Relaxed structures from a DFT study of these cases:
- dichlorobis(cyclopentadienyl)hafnium adsorbed on bare C54-TiSi2(001)
- the reaction HfCp2Cl2 → Hf(C5H5)Cl2* + C5H5* (with further changes of bonds; HfCp2Cl2 = dichlorobis(cyclopentadienyl)hafnium) on bare C54-TiSi2(001)
- the reaction HfCp2Cl2 → Hf(C5H5)2Cl* + Cl* (HfCp2Cl2 = dichlorobis(cyclopentadienyl)hafnium) on bare C54-TiSi2(001)

They can include metastable forms and reference structures, such as a clean host or a free molecule. Learned potentials proposed many of the starting structures, and made any amorphous part.

A slab (C10Cl2H10HfSi64Ti32), relaxed in r2SCAN+rVV10 with the first 48 atoms held:
119
Lattice="12.5473 0 0 -1.763 12.492 0 0 0 27.5" pbc="T T F"
Si 4.962 0.254 6
Ti 2.242 0.781 6
Si 12.07 1.307 6
Si 9.447 1.816 6
Ti 6.727 2.342 6
Si 4.008 2.869 6
Si 1.384 3.377 6
Ti 11.212 3.904 6
Si 8.493 4.43 6
Si 5.869 4.939 6
Ti 3.15 5.465 6
Si 0.43 5.992 6
Si 10.354 6.5 6
Ti 7.634 7.027 6
Si 4.915 7.553 6
Si 2.292 8.062 6
Ti -0.428 8.588 6
Si 9.4 9.115 6
Si 6.776 9.623 6
Ti 4.057 10.15 6
Si 1.338 10.676 6
Si -1.286 11.184 6
Ti 8.542 11.711 6
Si 5.822 12.238 6
Ti 0 0 8.127
Si 9.828 0.527 8.127
Si 7.204 1.035 8.127
Ti 4.485 1.562 8.127
Si 1.765 2.088 8.127
Si 11.689 2.596 8.127
Ti 8.97 3.123 8.127
Si 6.25 3.65 8.127
Si 3.627 4.158 8.127
Ti 0.907 4.684 8.127
Si 10.735 5.211 8.127
Si 8.112 5.719 8.127
Ti 5.392 6.246 8.127
Si 2.673 6.773 8.127
Si 0.049 7.281 8.127
Ti 9.877 7.808 8.127
Si 7.158 8.334 8.127
Si 4.534 8.842 8.127
Ti 1.814 9.369 8.127
Si -0.905 9.896 8.127
Si 9.019 10.404 8.127
Ti 6.299 10.93 8.127
Si 3.58 11.457 8.127
Si 0.956 11.965 8.127
Ti 6.282 0.018 10.217
Si 0.918 1.062 10.237
Si 8.044 2.064 10.242
Ti 2.713 3.115 10.233
Si 9.894 4.158 10.249
Si 4.48 5.174 10.243
Si 8.931 6.778 10.244
Si 7.246 11.962 10.249
Si 3.55 0.544 10.335
Ti 10.758 1.557 10.302
Si 5.429 2.556 10.281
Si -0.026 3.664 10.267
Ti 7.182 4.674 10.319
Si 1.846 5.676 10.306
Ti 11.659 6.234 10.283
Si 6.291 7.278 10.256
Ti 3.617 7.814 10.343
Si 0.907 8.325 10.336
Si 10.811 8.809 10.33
Ti 8.07 9.367 10.307
Si 5.357 9.961 10.271
Si 2.714 10.482 10.274
Ti 0.021 10.927 10.342
Si 9.871 11.434 10.289
Ti 9.336 5.439 12.343
Si 4.137 6.283 12.337
Ti 5.795 8.632 12.336
Si -0.461 12.449 12.318
Si 11.28 0.143 12.383
Ti 8.571 0.777 12.389
Si 5.872 1.251 12.396
Si 3.123 1.931 12.447
Ti 0.411 2.36 12.398
Si 10.245 3.004 12.372
Si 7.696 3.199 12.352
Ti 4.999 3.854 12.392
Si 2.287 4.314 12.433
Si -0.374 4.883 12.356
Si 6.647 6.169 12.4
Si 8.583 7.917 12.366
Si 3.142 9.366 12.355
Si 7.521 10.774 12.357
Si 4.963 11.287 12.394
Ti 1.406 6.961 12.498
Si 11.208 7.47 12.486
Si 0.573 9.504 12.477
Ti 10.376 10.118 12.48
Ti 2.26 11.773 12.592
H 4.251 0.386 14.697
H 10.065 5.672 14.784
Cl 1.787 7.108 14.842
Hf -0.5 8.326 14.806
Cl 10.455 10.363 14.862
C 2.2 11.859 14.954
H -0.003 12.059 15.099
C 0.885 11.464 15.251
C 10.526 6.366 15.475
C 3.086 10.872 15.508
H 4.165 10.905 15.46
H 9.011 7.98 15.686
H -0.102 5.343 15.917
C 0.936 10.218 15.938
C 9.95 7.546 15.992
C -0.783 6.154 16.116
C 2.322 9.904 16.123
H 2.705 9.04 16.643
H 0.159 9.93 16.644
C -0.592 7.205 17.046
C 10.833 8.06 16.974
H 10.672 8.956 17.553
H 0.268 7.331 17.687

A slab (C10Cl2H10HfSi64Ti32), relaxed in r2SCAN+rVV10 with the first 48 atoms held:
119
Lattice="12.5473 0 0 -1.763 12.492 0 0 0 27.5" pbc="T T F"
Si 4.962 0.254 6
Ti 2.242 0.781 6
Si 12.07 1.307 6
Si 9.447 1.816 6
Ti 6.727 2.342 6
Si 4.008 2.869 6
Si 1.384 3.377 6
Ti 11.212 3.904 6
Si 8.493 4.43 6
Si 5.869 4.939 6
Ti 3.15 5.465 6
Si 0.43 5.992 6
Si 10.354 6.5 6
Ti 7.634 7.027 6
Si 4.915 7.553 6
Si 2.292 8.062 6
Ti -0.428 8.588 6
Si 9.4 9.115 6
Si 6.776 9.623 6
Ti 4.057 10.15 6
Si 1.338 10.676 6
Si -1.286 11.184 6
Ti 8.542 11.711 6
Si 5.822 12.238 6
Ti 0 0 8.127
Si 9.828 0.527 8.127
Si 7.204 1.035 8.127
Ti 4.485 1.562 8.127
Si 1.765 2.088 8.127
Si 11.689 2.596 8.127
Ti 8.97 3.123 8.127
Si 6.25 3.65 8.127
Si 3.627 4.158 8.127
Ti 0.907 4.684 8.127
Si 10.735 5.211 8.127
Si 8.112 5.719 8.127
Ti 5.392 6.246 8.127
Si 2.673 6.773 8.127
Si 0.049 7.281 8.127
Ti 9.877 7.808 8.127
Si 7.158 8.334 8.127
Si 4.534 8.842 8.127
Ti 1.814 9.369 8.127
Si -0.905 9.896 8.127
Si 9.019 10.404 8.127
Ti 6.299 10.93 8.127
Si 3.58 11.457 8.127
Si 0.956 11.965 8.127
Si 8.054 2.058 10.247
Si 9.883 4.191 10.249
Ti 11.658 6.251 10.237
Ti 8.09 9.37 10.244
Ti 4.511 12.488 10.24
Si 3.538 0.581 10.296
Si 0.9 1.085 10.282
Ti 10.748 1.559 10.349
Si 5.424 2.563 10.328
Ti 2.698 3.123 10.29
Si -0.031 3.688 10.319
Ti 7.189 4.689 10.344
Si 4.49 5.164 10.28
Si 1.848 5.674 10.276
Si 8.929 6.824 10.287
Si 6.292 7.32 10.251
Ti 3.604 7.812 10.325
Si 0.898 8.31 10.258
Si 10.825 8.8 10.287
Si 5.352 9.942 10.284
Si 2.73 10.43 10.256
Ti 0.027 10.928 10.322
Si 9.884 11.421 10.253
Si 7.246 11.913 10.283
Si 11.286 0.025 12.364
Ti 8.589 0.74 12.372
Si 5.828 1.169 12.441
Si 10.218 3.083 12.361
Si 7.686 3.153 12.36
Si 2.218 4.403 12.429
Si -0.465 5.072 12.436
Ti 9.356 5.51 12.377
Si 6.691 6.233 12.364
Si 4.14 6.341 12.37
Ti 1.429 6.993 12.373
Si 11.234 7.458 12.443
Ti 5.76 8.631 12.392
Si 3.06 9.296 12.388
Si 0.542 9.436 12.391
Ti 10.411 10.108 12.394
Si 7.636 10.566 12.45
Si 4.963 11.273 12.435
Ti 2.193 11.743 12.37
Si -0.466 12.416 12.374
Ti 0.4 2.393 12.527
Ti 4.969 3.859 12.522
Si 8.529 8.191 12.463
Si 3.086 1.957 12.558
H 4.267 0.313 14.712
Cl 0.258 2.359 14.937
Cl 5.142 3.797 14.934
H 0.78 5.429 14.985
H 3.389 6.049 15.196
H 1.666 0.021 15.421
C 3.777 0.671 15.609
Hf 2.728 3 15.645
C 1.44 5.179 15.805
C 2.801 5.506 15.921
C 2.434 0.512 15.997
C 4.449 1.393 16.625
H 5.491 1.666 16.617
C 1.071 4.429 16.953
C 3.289 4.941 17.128
C 2.256 1.171 17.236
H 0.09 4.03 17.155
H 4.303 5.005 17.492
C 3.517 1.693 17.633
H 1.331 1.241 17.788
C 2.201 4.313 17.778
H 3.737 2.213 18.55
H 2.229 3.815 18.733

A slab (C10Cl2H10HfSi64Ti32), relaxed in r2SCAN+rVV10 with the first 48 atoms held:
119
Lattice="12.5473 0 0 -1.763 12.492 0 0 0 27.5" pbc="T T F"
Si 4.962 0.254 6
Ti 2.242 0.781 6
Si 12.07 1.307 6
Si 9.447 1.816 6
Ti 6.727 2.342 6
Si 4.008 2.869 6
Si 1.384 3.377 6
Ti 11.212 3.904 6
Si 8.493 4.43 6
Si 5.869 4.939 6
Ti 3.15 5.465 6
Si 0.43 5.992 6
Si 10.354 6.5 6
Ti 7.634 7.027 6
Si 4.915 7.553 6
Si 2.292 8.062 6
Ti -0.428 8.588 6
Si 9.4 9.115 6
Si 6.776 9.623 6
Ti 4.057 10.15 6
Si 1.338 10.676 6
Si -1.286 11.184 6
Ti 8.542 11.711 6
Si 5.822 12.238 6
Ti 0 0 8.127
Si 9.828 0.527 8.127
Si 7.204 1.035 8.127
Ti 4.485 1.562 8.127
Si 1.765 2.088 8.127
Si 11.689 2.596 8.127
Ti 8.97 3.123 8.127
Si 6.25 3.65 8.127
Si 3.627 4.158 8.127
Ti 0.907 4.684 8.127
Si 10.735 5.211 8.127
Si 8.112 5.719 8.127
Ti 5.392 6.246 8.127
Si 2.673 6.773 8.127
Si 0.049 7.281 8.127
Ti 9.877 7.808 8.127
Si 7.158 8.334 8.127
Si 4.534 8.842 8.127
Ti 1.814 9.369 8.127
Si -0.905 9.896 8.127
Si 9.019 10.404 8.127
Ti 6.299 10.93 8.127
Si 3.58 11.457 8.127
Si 0.956 11.965 8.127
Si 8.052 2.058 10.25
Ti 11.664 6.249 10.243
Ti 8.088 9.369 10.245
Ti 4.513 12.489 10.243
Si 3.54 0.576 10.286
Si 0.902 1.083 10.28
Ti 10.748 1.559 10.346
Si 5.424 2.562 10.324
Ti 2.696 3.123 10.284
Si -0.031 3.683 10.324
Si 9.887 4.188 10.25
Ti 7.191 4.687 10.346
Si 4.49 5.163 10.279
Si 1.852 5.671 10.285
Si 8.93 6.823 10.286
Si 6.293 7.318 10.252
Ti 3.603 7.813 10.318
Si 0.897 8.311 10.257
Si 10.825 8.798 10.287
Si 5.351 9.94 10.286
Si 2.732 10.428 10.257
Ti 0.026 10.925 10.317
Si 9.884 11.42 10.252
Si 7.246 11.915 10.285
Si 11.267 0.024 12.363
Ti 8.582 0.738 12.377
Si 5.831 1.173 12.446
Si 10.238 3.084 12.365
Si 7.7 3.161 12.365
Si -0.438 5.07 12.445
Ti 9.359 5.509 12.377
Si 6.676 6.224 12.363
Si 4.121 6.342 12.364
Ti 1.435 6.999 12.372
Si 11.231 7.462 12.442
Ti 5.762 8.627 12.395
Si 3.071 9.291 12.386
Si 0.553 9.447 12.387
Ti 10.413 10.11 12.395
Si 4.95 11.275 12.44
Ti 2.194 11.739 12.372
Si -0.488 12.395 12.364
Si 3.137 1.884 12.472
Ti 0.43 2.388 12.529
Ti 4.961 3.857 12.527
Si 2.252 4.366 12.467
Si 8.538 8.181 12.457
Si 7.635 10.559 12.456
H 2.625 0.033 14.879
Cl 0.294 2.361 14.945
Cl 5.104 3.882 14.943
H 2.771 6.209 14.878
H 5.07 1.073 15.288
H 0.328 5.167 15.293
C 2.954 0.595 15.743
Hf 2.7 3.12 15.698
C 2.444 5.647 15.743
C 4.232 1.136 15.967
C 1.167 5.105 15.97
C 2.135 0.928 16.852
C 3.266 5.315 16.85
H 1.099 0.657 16.975
H 4.301 5.587 16.972
C 4.205 1.835 17.198
C 1.198 4.406 17.201
H 5.03 2.373 17.639
H 0.374 3.867 17.643
C 2.911 1.673 17.755
C 2.492 4.569 17.755
H 2.572 2.044 18.708
H 2.834 4.199 18.707

A slab (C10Cl2H10HfSi64Ti32), relaxed in r2SCAN+rVV10 with the first 48 atoms held:
119
Lattice="12.5473 0 0 -1.763 12.492 0 0 0 27.5" pbc="T T F"
Si 4.962 0.254 6
Ti 2.242 0.781 6
Si 12.07 1.307 6
Si 9.447 1.816 6
Ti 6.727 2.342 6
Si 4.008 2.869 6
Si 1.384 3.377 6
Ti 11.212 3.904 6
Si 8.493 4.43 6
Si 5.869 4.939 6
Ti 3.15 5.465 6
Si 0.43 5.992 6
Si 10.354 6.5 6
Ti 7.634 7.027 6
Si 4.915 7.553 6
Si 2.292 8.062 6
Ti -0.428 8.588 6
Si 9.4 9.115 6
Si 6.776 9.623 6
Ti 4.057 10.15 6
Si 1.338 10.676 6
Si -1.286 11.184 6
Ti 8.542 11.711 6
Si 5.822 12.238 6
Ti 0 0 8.127
Si 9.828 0.527 8.127
Si 7.204 1.035 8.127
Ti 4.485 1.562 8.127
Si 1.765 2.088 8.127
Si 11.689 2.596 8.127
Ti 8.97 3.123 8.127
Si 6.25 3.65 8.127
Si 3.627 4.158 8.127
Ti 0.907 4.684 8.127
Si 10.735 5.211 8.127
Si 8.112 5.719 8.127
Ti 5.392 6.246 8.127
Si 2.673 6.773 8.127
Si 0.049 7.281 8.127
Ti 9.877 7.808 8.127
Si 7.158 8.334 8.127
Si 4.534 8.842 8.127
Ti 1.814 9.369 8.127
Si -0.905 9.896 8.127
Si 9.019 10.404 8.127
Ti 6.299 10.93 8.127
Si 3.58 11.457 8.127
Si 0.956 11.965 8.127
Si 8.055 2.056 10.248
Si 9.885 4.19 10.249
Ti 11.662 6.251 10.238
Ti 8.088 9.369 10.245
Ti 4.514 12.487 10.238
Si 3.54 0.577 10.286
Si 0.9 1.086 10.28
Ti 10.748 1.559 10.346
Si 5.424 2.56 10.324
Ti 2.696 3.123 10.285
Si -0.033 3.687 10.322
Ti 7.191 4.687 10.346
Si 4.491 5.161 10.281
Si 1.851 5.669 10.284
Si 8.93 6.824 10.286
Si 6.292 7.317 10.254
Ti 3.603 7.81 10.325
Si 0.898 8.31 10.257
Si 10.823 8.799 10.286
Si 5.352 9.939 10.286
Si 2.731 10.428 10.257
Ti 0.025 10.928 10.325
Si 9.885 11.421 10.253
Si 7.246 11.914 10.286
Si 11.263 0.022 12.366
Ti 8.585 0.738 12.376
Si 5.84 1.168 12.439
Si 10.236 3.086 12.363
Si 7.7 3.159 12.362
Si -0.45 5.077 12.437
Ti 9.355 5.509 12.376
Si 6.677 6.224 12.366
Si 4.123 6.33 12.373
Ti 1.432 6.993 12.37
Si 11.229 7.46 12.44
Ti 5.762 8.628 12.394
Si 3.072 9.298 12.39
Si 0.554 9.439 12.39
Ti 10.414 10.11 12.394
Si 4.951 11.276 12.439
Ti 2.196 11.744 12.371
Si -0.493 12.409 12.372
Si 3.134 1.887 12.476
Ti 0.422 2.4 12.528
Ti 4.97 3.849 12.528
Si 2.255 4.363 12.469
Si 8.534 8.184 12.46
Si 7.642 10.554 12.46
H 4.477 0.601 14.89
Cl 0.268 2.428 14.944
Cl 5.123 3.816 14.944
H 0.951 5.676 14.863
H 1.855 0.108 15.28
H 3.573 6.135 15.302
C 3.88 0.884 15.748
Hf 2.694 3.125 15.694
C 1.531 5.383 15.729
C 2.515 0.623 15.961
C 2.894 5.626 15.969
C 1.013 4.656 16.832
C 4.367 1.616 16.862
H -0.005 4.322 16.943
H 5.378 1.963 16.993
C 2.14 1.22 17.191
C 3.239 5.02 17.203
H 1.151 1.209 17.623
C 2.059 4.453 17.746
H 4.219 5.018 17.654
C 3.301 1.801 17.758
H 3.368 2.296 18.712
H 1.967 3.956 18.697

A slab (C10Cl2H10HfSi64Ti32), relaxed in r2SCAN+rVV10 with the first 48 atoms held:
119
Lattice="12.5473 0 0 -1.763 12.492 0 0 0 27.5" pbc="T T F"
Si 4.962 0.254 6
Ti 2.242 0.781 6
Si 12.07 1.307 6
Si 9.447 1.816 6
Ti 6.727 2.342 6
Si 4.008 2.869 6
Si 1.384 3.377 6
Ti 11.212 3.904 6
Si 8.493 4.43 6
Si 5.869 4.939 6
Ti 3.15 5.465 6
Si 0.43 5.992 6
Si 10.354 6.5 6
Ti 7.634 7.027 6
Si 4.915 7.553 6
Si 2.292 8.062 6
Ti -0.428 8.588 6
Si 9.4 9.115 6
Si 6.776 9.623 6
Ti 4.057 10.15 6
Si 1.338 10.676 6
Si -1.286 11.184 6
Ti 8.542 11.711 6
Si 5.822 12.238 6
Ti 0 0 8.127
Si 9.828 0.527 8.127
Si 7.204 1.035 8.127
Ti 4.485 1.562 8.127
Si 1.765 2.088 8.127
Si 11.689 2.596 8.127
Ti 8.97 3.123 8.127
Si 6.25 3.65 8.127
Si 3.627 4.158 8.127
Ti 0.907 4.684 8.127
Si 10.735 5.211 8.127
Si 8.112 5.719 8.127
Ti 5.392 6.246 8.127
Si 2.673 6.773 8.127
Si 0.049 7.281 8.127
Ti 9.877 7.808 8.127
Si 7.158 8.334 8.127
Si 4.534 8.842 8.127
Ti 1.814 9.369 8.127
Si -0.905 9.896 8.127
Si 9.019 10.404 8.127
Ti 6.299 10.93 8.127
Si 3.58 11.457 8.127
Si 0.956 11.965 8.127
Si 5.433 2.598 10.241
Ti 2.689 3.128 10.247
Ti -0.866 6.252 10.236
Si 6.325 7.293 10.23
Ti 8.104 9.365 10.232
Si 5.377 9.883 10.243
Ti 6.27 0.001 10.31
Si 3.543 0.591 10.279
Si 0.902 1.07 10.255
Ti 10.755 1.562 10.316
Si -0.041 3.7 10.29
Si 9.894 4.209 10.274
Si 4.474 5.196 10.259
Si 1.861 5.671 10.285
Si 8.943 6.802 10.319
Ti 3.599 7.802 10.327
Si 0.905 8.298 10.253
Si 10.828 8.794 10.292
Si 2.733 10.411 10.26
Ti 0.041 10.93 10.346
Si 9.877 11.432 10.262
Si 7.243 11.919 10.304
Si 8.051 2.088 10.353
Ti 7.193 4.667 10.377
Si 5.673 1.42 12.324
Si 10.246 3.042 12.345
Si 6.647 6.178 12.315
Si 5.025 11.037 12.329
Ti 2.179 11.74 12.34
Si 11.27 0.086 12.368
Ti 0.396 2.393 12.392
Ti 4.995 3.902 12.388
Si -0.426 5.048 12.432
Si 4.111 6.341 12.386
Ti 1.446 6.982 12.388
Si 11.236 7.468 12.431
Si 8.499 8.187 12.443
Ti 5.8 8.579 12.379
Si 3.048 9.288 12.405
Si 0.525 9.394 12.389
Ti 10.383 10.11 12.394
Si 7.656 10.544 12.437
Si -0.501 12.45 12.381
Ti 8.537 0.697 12.486
Si 3.093 1.932 12.477
Si 2.276 4.313 12.46
Ti 9.394 5.527 12.511
Si 7.647 3.205 12.636
H 4.859 3.844 14.632
Cl 7.929 0.654 14.852
Cl 8.774 5.619 14.868
H 10.747 1.412 15.117
H 11.168 4.057 15.177
C 5.565 3.684 15.442
Hf 8.162 3.176 15.554
H 5.402 1.495 15.754
C 10.428 2.091 15.893
C 10.649 3.476 15.925
H 6.202 5.747 15.96
C 5.752 2.453 16.103
C 6.173 4.699 16.211
C 9.683 1.739 17.053
C 10.035 3.99 17.099
H 9.348 0.746 17.307
C 6.493 2.697 17.279
C 6.752 4.096 17.346
H 10.019 5.026 17.397
C 9.487 2.905 17.81
H 6.776 1.955 18.008
H 7.269 4.616 18.136
H 8.951 2.968 18.744

A slab (C10Cl2H10HfSi64Ti32), relaxed in r2SCAN+rVV10 with the first 48 atoms held:
119
Lattice="12.5473 0 0 -1.763 12.492 0 0 0 27.5" pbc="T T F"
Si 4.962 0.254 6
Ti 2.242 0.781 6
Si 12.07 1.307 6
Si 9.447 1.816 6
Ti 6.727 2.342 6
Si 4.008 2.869 6
Si 1.384 3.377 6
Ti 11.212 3.904 6
Si 8.493 4.43 6
Si 5.869 4.939 6
Ti 3.15 5.465 6
Si 0.43 5.992 6
Si 10.354 6.5 6
Ti 7.634 7.027 6
Si 4.915 7.553 6
Si 2.292 8.062 6
Ti -0.428 8.588 6
Si 9.4 9.115 6
Si 6.776 9.623 6
Ti 4.057 10.15 6
Si 1.338 10.676 6
Si -1.286 11.184 6
Ti 8.542 11.711 6
Si 5.822 12.238 6
Ti 0 0 8.127
Si 9.828 0.527 8.127
Si 7.204 1.035 8.127
Ti 4.485 1.562 8.127
Si 1.765 2.088 8.127
Si 11.689 2.596 8.127
Ti 8.97 3.123 8.127
Si 6.25 3.65 8.127
Si 3.627 4.158 8.127
Ti 0.907 4.684 8.127
Si 10.735 5.211 8.127
Si 8.112 5.719 8.127
Ti 5.392 6.246 8.127
Si 2.673 6.773 8.127
Si 0.049 7.281 8.127
Ti 9.877 7.808 8.127
Si 7.158 8.334 8.127
Si 4.534 8.842 8.127
Ti 1.814 9.369 8.127
Si -0.905 9.896 8.127
Si 9.019 10.404 8.127
Ti 6.299 10.93 8.127
Si 3.58 11.457 8.127
Si 0.956 11.965 8.127
Ti 2.705 3.125 10.244
Ti -0.883 6.246 10.244
Si 6.31 7.306 10.244
Si 0.897 8.31 10.244
Ti 8.089 9.369 10.244
Ti 4.502 12.489 10.243
Si 3.537 0.578 10.282
Si 0.894 1.074 10.253
Ti 10.758 1.562 10.332
Si 8.075 2.049 10.253
Si 5.434 2.544 10.283
Si -0.044 3.701 10.276
Si 9.874 4.212 10.288
Ti 7.178 4.682 10.345
Si 4.494 5.168 10.255
Si 1.853 5.661 10.276
Si 8.931 6.81 10.334
Si 10.822 8.805 10.334
Si 5.353 9.955 10.276
Si 2.713 10.447 10.255
Ti 0.029 10.933 10.344
Si 9.879 11.403 10.288
Si 7.25 11.914 10.276
Ti 3.603 7.808 10.351
Si 11.32 0.09 12.385
Ti 8.617 0.73 12.385
Ti 0.356 2.392 12.385
Si 10.197 3.035 12.386
Si 7.67 3.122 12.375
Ti 5.011 3.836 12.373
Si -0.323 5.031 12.409
Si 6.631 6.2 12.355
Si 4.128 6.252 12.402
Ti 1.515 7.012 12.352
Ti 5.692 8.604 12.352
Si 0.574 9.415 12.355
Si 3.079 9.365 12.402
Si 7.53 10.584 12.41
Ti 2.193 11.779 12.372
Si -0.464 12.49 12.374
Si 5.891 1.156 12.478
Si 3.079 1.965 12.478
Si 2.26 4.315 12.468
Ti 9.423 5.544 12.517
Si 11.369 7.424 12.478
Si 8.384 8.191 12.477
Ti 10.328 10.071 12.517
Si 4.947 11.3 12.469
Cl 9.151 5.497 14.943
Cl 10.609 10.117 14.945
H 6.827 7.621 15.003
H 0.387 7.995 14.998
H -0.564 5.516 15.347
H 7.778 10.099 15.355
Hf 9.881 7.807 15.821
C -0.143 7.627 15.866
C 7.359 7.987 15.87
C -0.646 6.329 16.053
C 7.861 9.285 16.059
C 7.723 7.205 16.996
C -0.506 8.407 16.994
H 7.491 6.162 17.143
H -0.273 9.449 17.142
C 11.201 6.302 17.285
C 8.564 9.31 17.29
H 10.689 5.448 17.703
H 9.077 10.163 17.708
C 11.324 7.582 17.878
C 8.441 8.028 17.881
H 8.821 7.725 18.842
H 10.946 7.883 18.84
